Relaxed point defects in Zr2Cu3Al10 (P4/mmm)

Each is one defect in a periodic cell, named by the atoms that it adds and removes. Nearby atoms may have rearranged, and its site needn't be the most stable one. Unless it was free, the lattice is the bulk crystal's, which may come from another functional.

One interstitial He atom (Al10Cu3HeZr2), relaxed in r2SCAN with the lattice free:
16
Lattice="5.8187 0 0 5.8187 5.8187 0 11.6374 0 7.1989" pbc="T T T"
Al 0.003 0 0.001
Zr 2.912 0 0.093
Zr 5.822 2.909 0.093
Al 7.378 1.556 2.1
Al 10.084 1.556 2.1
Al 10.084 4.262 2.1
Al 13.196 4.262 2.1
He 5.822 0 3.118
Cu 8.731 0 3.58
Cu 11.64 2.909 3.58
Cu 14.55 2.909 3.71
Al 10.217 1.423 5.115
Al 13.064 1.423 5.115
Al 13.064 4.395 5.115
Al 16.035 4.395 5.115
Al 14.55 2.909 7.054
